Relaxed structures: GaAs/In0.125Al0.3125Ga0.5625As on GaAs(001)

Each layer is strained to the substrate's lattice, and an alloy is one quasirandom cell.

A superlattice of the two layers (Al9As48Ga37In2), relaxed in r2SCAN:
96
Lattice="7.9917 0 0 0 7.9917 0 0 0 34.2473" pbc="T T T"
Ga 0.003 4 0.674
Ga 3.994 4 0.673
Ga 0.002 7.99 0.682
Ga 3.994 7.989 0.674
As 1.999 3.999 2.095
As 5.994 3.998 2.088
As 2 7.99 2.097
As 5.992 7.99 2.091
Ga 1.999 1.999 3.509
Ga 5.994 1.999 3.506
Ga 1.999 5.994 3.514
Ga 5.994 5.994 3.509
As -0.001 1.998 4.925
As 3.997 1.999 4.925
As 3.998 5.994 4.928
As 7.991 5.994 4.928
Ga 0 0.001 6.344
Ga 3.997 0.001 6.344
Ga 0 3.996 6.344
Ga 3.997 3.996 6.343
As 1.999 0 7.761
As 5.994 0 7.762
As 1.999 3.996 7.76
As 5.994 3.996 7.761
Ga 1.999 1.999 9.179
Ga 5.994 1.999 9.179
Ga 1.999 5.993 9.179
Ga 5.994 5.993 9.179
As 0 1.999 10.594
As 3.997 1.998 10.597
As 0 5.992 10.594
As 3.997 5.993 10.597
Ga 0 0 12.007
Ga 3.997 0 12.014
Ga 0 3.995 12.014
Ga 3.997 3.995 12.016
As 1.994 0.001 13.425
As 5.999 0 13.427
As 1.998 3.994 13.431
As 5.995 3.995 13.434
Ga 1.994 1.995 14.847
Ga 5.999 1.995 14.85
Ga 1.994 5.996 14.842
Ga 5.999 5.996 14.847
As 0.003 1.992 16.278
As 3.995 1.986 16.259
As 0.003 5.999 16.272
As 3.994 6.003 16.253
Ga 3.994 3.997 17.648
Ga 0.005 3.998 17.687
Al 0.006 7.989 17.703
Ga 3.994 7.988 17.693
As 2.023 3.998 19.094
As 5.972 4.01 19.076
As 2.001 7.986 19.135
As 5.994 7.977 19.116
Al 2.025 2.015 20.526
Ga 5.973 2.017 20.488
Al 2.023 5.972 20.542
Al 5.971 5.974 20.539
As 7.976 2.083 21.869
As 7.989 5.895 21.908
As 4.02 1.992 21.966
As 4 5.996 22.007
Al 4.022 0.017 23.427
In 7.965 0.011 23.418
Ga 4.015 3.974 23.413
Ga 7.964 3.969 23.405
As 1.992 3.906 24.789
As 2.095 0.1 24.884
As 5.99 3.992 24.884
As 5.899 7.985 24.982
Ga 2.014 2.029 26.347
In 2.008 5.972 26.349
Ga 5.979 2.017 26.355
Ga 5.974 5.966 26.365
As 0.001 2.003 27.765
As 3.996 2.026 27.8
As 4.081 5.975 27.89
As 7.897 5.994 27.857
Ga 4.015 0.026 29.235
Al 7.974 0.024 29.225
Ga 7.973 3.976 29.232
Ga 4.013 3.978 29.276
As 1.993 0.004 30.635
As 6 0.024 30.674
As 1.987 3.995 30.656
As 6.004 3.979 30.695
Al 1.996 1.994 32.069
Ga 5.996 1.997 32.118
Al 1.995 6.001 32.067
Al 5.996 6.002 32.081
As 0.013 1.995 33.512
As 3.983 1.999 33.506
As 0.003 6 33.495
As 3.992 5.995 33.489
